Relaxed structures: LaAl0.75Sc0.25O3/NaTa0.5Sb0.5O3 on LaAl0.75Sc0.25O3(001)

Each layer is strained to the substrate's lattice, and an alloy is one ordered cell. In a superlattice, the layers' middles were held while the interfaces relaxed.

Bulk NaTa0.5Sb0.5O3, strained in its (001) plane, started from a⁻a⁻c⁺ tilts (NaTa0.5Sb0.5O3), relaxed in r2SCAN:
{"group": "P2_1/c", "cell": {"a": 5.455, "b": 5.455, "c": 9.465, "beta": 125.19}, "sites": [["Na", "4e", 0.2534, 0.0268, 0.2496], ["O", "4e", 0.1779, 0.0151, 0.7497], ["O", "4e", 0.2453, 0.7102, 0.5363], ["O", "4e", 0.3271, 0.2098, 0.5371], ["Sb", "2c", 0, 0, 0.5], ["Ta", "2b", 0.5, 0, 0]]}

Bulk NaTa0.5Sb0.5O3, strained in its (001) plane, started from a⁻a⁻c⁻ tilts (NaTa0.5Sb0.5O3), relaxed in r2SCAN:
{"group": "P-1", "cell": {"a": 5.455, "b": 5.455, "c": 5.46, "alpha": 119.58, "beta": 119.96, "gamma": 90.0}, "sites": [["Na", "2i", 0.2538, 0.7505, 0.5003], ["O", "2i", 0.1784, 0.2598, 0.9372], ["O", "2i", 0.2602, 0.7597, 0.9379], ["O", "2i", 0.3137, 0.2501, 0.5006], ["Sb", "1e", 0.5, 0.5, 0], ["Ta", "1a", 0, 0, 0]]}

A superlattice of the two layers (8 Al, 11 La, 13 Na, 72 O, 7 Sb, 3 Sc and 6 Ta atoms), relaxed in r2SCAN:
120
Lattice="5.455 0 0 0 5.455 0 -0.015 0.1475 46.4166" pbc="T T T"
O 4.184 1.404 0.257
O 4.029 4.155 0.292
O 0.243 0.053 1.908
La -0.001 2.706 1.908
O 2.487 2.681 1.861
La 2.689 5.447 1.905
O 4.389 3.924 3.695
O 3.905 1.078 3.754
Al 5.449 0.015 3.867
Sc 2.726 2.748 3.912
O 1.538 4.411 4.011
O 1.057 1.561 4.072
O 5.217 5.4 5.836
La 2.731 0.044 5.862
O 2.94 2.849 5.914
La 5.447 2.798 5.874
O 1.436 1.328 7.52
O 1.266 4.062 7.65
Al 5.448 0.054 7.736
Al 2.721 2.781 7.736
O 4.176 1.5 7.823
O 4.006 4.234 7.953
La 2.715 0.059 9.626
O 0.215 0.173 9.641
O 2.505 2.7 9.569
La 0.002 2.76 9.61
O 4.397 3.982 11.399
O 3.89 1.125 11.506
Al 5.445 0.08 11.605
Sc 2.718 2.808 11.605
O 1.545 4.491 11.703
O 1.039 1.634 11.81
La 2.72 0.102 13.583
O 2.93 2.916 13.64
La 5.434 2.856 13.599
O 5.22 5.443 13.568
O 1.41 1.403 15.24
O 1.275 4.13 15.318
Al -0.003 0.1 15.454
Al 2.701 2.844 15.463
O 4.146 1.533 15.579
O 4.011 4.275 15.677
O 0.271 0.158 17.327
O 2.452 2.808 17.284
La 5.435 2.825 17.312
La 2.719 0.117 17.365
O 4.033 1.34 19.038
O 4.276 4.15 19.074
Al 5.435 0.152 19.233
Sc 2.706 2.86 19.307
O 1.108 1.604 19.462
O 1.37 4.398 19.496
Na 2.681 0.228 21.022
La 0.011 2.974 21.044
O 5.087 0.139 21.324
O 3.044 2.739 21.375
O 1.533 4.424 22.885
O 1.066 1.767 23.003
Ta 5.394 0.141 23.221
Sb 2.695 2.857 23.278
O 4.322 3.96 23.487
O 3.82 1.265 23.594
O 0.394 0.2 25.176
Na 5.416 2.71 25.203
O 2.299 3.004 25.175
Na 2.714 5.444 25.222
O 3.864 1.303 26.797
O 4.296 4.024 26.814
Sb 5.444 0.145 27.091
Ta 2.716 2.877 27.114
O 1.131 1.728 27.373
O 1.57 4.455 27.41
Na 2.693 0.298 29.041
O 3.119 2.785 29.026
Na 0.01 3.026 29.026
O 5.037 5.524 29.012
O 1.128 1.73 30.658
O 1.571 4.456 30.664
Ta 5.438 0.147 30.945
Sb 2.711 2.875 30.945
O 3.851 1.294 31.226
O 4.293 4.02 31.232
O 0.375 0.23 32.881
Na 5.418 2.729 32.882
O 2.319 2.957 32.877
Na 2.732 5.456 32.876
O 3.856 1.292 34.526
O 4.299 4.021 34.532
Sb 5.439 0.147 34.813
Ta 2.711 2.875 34.813
O 1.124 1.728 35.094
O 1.566 4.458 35.1
Na 2.691 0.294 36.75
O 3.103 2.793 36.749
Na 0.005 3.021 36.744
O 5.047 5.52 36.745
O 1.127 1.732 38.381
O 1.568 4.46 38.393
Ta 5.438 0.152 38.697
Sb 2.707 2.879 38.663
O 3.846 1.301 38.956
O 4.286 4.023 38.965
O 0.36 0.243 40.622
Na 5.406 2.729 40.614
O 2.296 2.958 40.578
Na 2.728 5.47 40.61
O 4.286 4.041 42.234
O 3.853 1.311 42.25
Ta 2.701 2.887 42.478
Sb 5.431 0.159 42.589
O 1.123 1.754 42.811
O 1.573 4.473 42.795
O 3.112 2.86 44.421
Na 2.712 0.212 44.461
Na -0.005 3.005 44.463
O 5.067 5.532 44.495
O 1.46 1.345 46.252
Sb 2.713 2.853 46.282
O 1.216 4.117 46.315
Al 5.436 5.598 46.297
